Relaxed structures: Fm-3m NaCl(100) on F-43m ErNiSb(100)

5 cells of NaCl(100) on 4 of ErNiSb(100), with [031] along [01-1]; the film is strained by +0.7% and +0.7% in the plane and +0.0% along its normal. The learned potential PET-MAD placed the film on the substrate, for up to three pairs of terminations. DFT then relaxed up to 6 Å on each side of the interface, with the rest of the substrate held and the rest of the film rigid, and the same atoms of each slab alone.

The interface (35 Cl, 32 Er, 35 Na, 32 Ni and 32 Sb atoms), relaxed in r2SCAN+rVV10:
166
Lattice="0 8.8411 0 -8.8411 0 0 0 0 57.6" pbc="T T F"
Ni -4.419 2.213 7.133
Ni -8.84 6.634 7.133
Sb -4.424 0.014 8.313
Er -6.716 2.214 8.342
Er -2.128 2.213 8.343
Sb -4.423 4.411 8.31
Sb -0.003 4.434 8.313
Er -6.549 6.634 8.343
Er -2.296 6.635 8.342
Sb -0.002 8.832 8.31
Ni -6.63 0.003 9.928
Ni -2.211 0.002 9.928
Ni -6.631 4.423 9.928
Ni -2.21 4.424 9.928
Er -4.422 0.007 11.498
Sb -6.641 2.211 11.495
Sb -2.205 2.211 11.495
Er -4.421 4.415 11.498
Er -0.002 4.428 11.498
Sb -6.625 6.631 11.495
Sb -2.221 6.632 11.495
Er -0.001 8.835 11.498
Ni -4.421 2.21 13.083
Ni 0 2.21 13.083
Ni -4.421 6.631 13.083
Ni 0 6.631 13.083
Sb -4.421 0 14.646
Sb 0 0 14.646
Er -6.631 2.21 14.646
Er -2.21 2.21 14.646
Sb -4.421 4.421 14.646
Sb 0 4.421 14.646
Er -6.631 6.631 14.646
Er -2.21 6.631 14.646
Ni -6.631 0 16.209
Ni -2.21 0 16.209
Ni -6.631 4.421 16.209
Ni -2.21 4.421 16.209
Er -4.421 0 17.772
Er 0 0 17.772
Sb -6.631 2.21 17.772
Sb -2.21 2.21 17.772
Er -4.421 4.421 17.772
Er 0 4.421 17.772
Sb -6.631 6.631 17.772
Sb -2.21 6.631 17.772
Ni -4.421 2.21 19.334
Ni 0 2.21 19.334
Ni -4.421 6.631 19.334
Ni 0 6.631 19.334
Sb -4.421 0 20.897
Sb 0 0 20.897
Er -6.631 2.21 20.897
Er -2.21 2.21 20.897
Sb -4.421 4.421 20.897
Sb 0 4.421 20.897
Er -6.631 6.631 20.897
Er -2.21 6.631 20.897
Ni -6.631 0 22.46
Ni -2.21 0 22.46
Ni -6.631 4.421 22.46
Ni -2.21 4.421 22.46
Er -4.421 0 24.023
Er 0 0 24.023
Sb -6.631 2.21 24.023
Sb -2.21 2.21 24.023
Er -4.421 4.421 24.023
Er 0 4.421 24.023
Sb -6.631 6.631 24.023
Sb -2.21 6.631 24.023
Ni -4.421 2.21 25.586
Ni 0 2.21 25.586
Ni -4.421 6.631 25.586
Ni 0 6.631 25.586
Sb -4.42 0.009 27.115
Er -6.637 2.223 27.133
Er -6.627 6.618 27.132
Sb -0.004 8.832 27.115
Er -2.201 2.224 27.166
Sb -4.421 4.414 27.191
Sb -0.002 4.426 27.191
Er -2.222 6.616 27.167
Ni -6.633 0 28.621
Ni -6.634 4.42 28.71
Ni -2.214 8.84 28.666
Ni -2.213 4.42 28.765
Er -4.42 0.046 30.175
Sb -6.595 2.214 30.242
Sb -6.676 6.627 30.239
Er -0.009 8.794 30.174
Sb -2.154 2.187 30.353
Er -4.398 4.343 30.376
Er -0.032 4.496 30.376
Sb -2.276 6.653 30.356
Ni -8.711 2.1 31.59
Ni -4.564 6.732 31.589
Cl -4.097 3.686 33.517
Cl -0.364 5.107 33.505
Na -6.652 4.391 33.623
Na -4.919 0.989 33.712
Cl -7.772 1.671 33.718
Na -1.607 2.575 33.746
Cl -5.532 7.115 33.72
Na -8.398 7.801 33.702
Na -2.859 6.216 33.757
Cl -2.24 8.82 33.877
Cl -6.662 4.395 36.437
Cl -4.932 0.915 36.479
Na -7.61 1.732 36.497
Cl -1.407 2.657 36.509
Na -4.038 3.546 36.482
Na -0.442 5.245 36.483
Cl -3.073 6.136 36.512
Na -5.715 7.057 36.496
Cl -8.394 7.876 36.475
Na -2.243 8.818 36.538
Na -4.895 0.859 39.273
Cl -7.547 1.743 39.273
Na -1.359 2.627 39.273
Cl -4.011 3.511 39.273
Na -6.663 4.395 39.273
Cl -0.474 5.279 39.273
Na -3.127 6.164 39.273
Cl -5.779 7.048 39.273
Na -8.431 7.932 39.273
Cl -2.243 8.816 39.273
Cl -4.895 0.859 42.048
Na -7.547 1.743 42.048
Cl -1.359 2.627 42.048
Na -4.011 3.511 42.048
Cl -6.663 4.395 42.048
Na -0.474 5.279 42.048
Cl -3.127 6.164 42.048
Na -5.779 7.048 42.048
Cl -8.431 7.932 42.048
Na -2.243 8.816 42.048
Na -4.895 0.859 44.822
Cl -7.547 1.743 44.822
Na -1.359 2.627 44.822
Cl -4.011 3.511 44.822
Na -6.663 4.395 44.822
Cl -0.474 5.279 44.822
Na -3.127 6.164 44.822
Cl -5.779 7.048 44.822
Na -8.431 7.932 44.822
Cl -2.243 8.816 44.822
Cl -4.893 0.858 47.585
Na -7.535 1.748 47.614
Cl -1.357 2.626 47.585
Na -3.998 3.517 47.614
Cl -6.661 4.394 47.585
Na -0.462 5.285 47.614
Cl -3.125 6.163 47.585
Na -5.766 7.053 47.614
Cl -8.429 7.931 47.585
Na -2.23 8.821 47.614
Na -4.889 0.859 50.317
Na -1.353 2.627 50.317
Na -6.658 4.395 50.317
Na -3.121 6.163 50.317
Na -8.426 7.931 50.317
Cl -7.543 1.741 50.422
Cl -4.007 3.509 50.422
Cl -0.471 5.277 50.422
Cl -5.775 7.046 50.422
Cl -2.239 8.814 50.422

The strained slab of Fm-3m NaCl(100) alone (35 Cl and 35 Na atoms), relaxed in r2SCAN+rVV10:
70
Lattice="0 8.8411 0 -8.8411 0 0 0 0 30.24" pbc="T T F"
Cl -7.558 1.738 6.747
Cl -4.02 3.506 6.749
Cl -2.257 8.809 6.748
Na -4.906 0.848 6.85
Cl -0.488 5.274 6.753
Cl -5.793 7.037 6.752
Na -1.374 2.622 6.855
Na -6.676 4.389 6.857
Na -3.135 6.157 6.856
Na -8.444 7.926 6.859
Na -7.559 1.734 9.546
Na -4.026 3.505 9.544
Na -0.495 5.272 9.548
Na -5.787 7.043 9.549
Na -2.264 8.814 9.55
Cl -4.906 0.849 9.579
Cl -1.376 2.62 9.582
Cl -6.679 4.386 9.584
Cl -3.141 6.159 9.584
Cl -8.448 7.926 9.582
Na -4.914 0.853 12.344
Cl -7.567 1.737 12.344
Na -1.378 2.621 12.344
Cl -4.03 3.506 12.344
Na -6.682 4.39 12.344
Cl -0.494 5.274 12.344
Na -3.146 6.158 12.344
Cl -5.798 7.042 12.344
Na -8.451 7.926 12.344
Cl -2.262 8.81 12.344
Cl -4.914 0.853 15.119
Na -7.567 1.737 15.119
Cl -1.378 2.621 15.119
Na -4.03 3.506 15.119
Cl -6.682 4.39 15.119
Na -0.494 5.274 15.119
Cl -3.146 6.158 15.119
Na -5.798 7.042 15.119
Cl -8.451 7.926 15.119
Na -2.262 8.81 15.119
Na -4.914 0.853 17.893
Cl -7.567 1.737 17.893
Na -1.378 2.621 17.893
Cl -4.03 3.506 17.893
Na -6.682 4.39 17.893
Cl -0.494 5.274 17.893
Na -3.146 6.158 17.893
Cl -5.798 7.042 17.893
Na -8.451 7.926 17.893
Cl -2.262 8.81 17.893
Cl -4.912 0.852 20.656
Na -7.554 1.743 20.686
Cl -1.376 2.621 20.656
Na -4.017 3.511 20.686
Cl -6.68 4.389 20.656
Na -0.481 5.279 20.686
Cl -3.144 6.157 20.656
Na -5.785 7.047 20.686
Cl -8.448 7.925 20.656
Na -2.249 8.816 20.686
Na -4.909 0.853 23.388
Na -1.372 2.621 23.388
Na -6.677 4.389 23.388
Na -3.14 6.158 23.388
Na -8.445 7.926 23.388
Cl -7.563 1.735 23.494
Cl -4.026 3.503 23.494
Cl -0.49 5.272 23.494
Cl -5.794 7.04 23.494
Cl -2.258 8.808 23.494
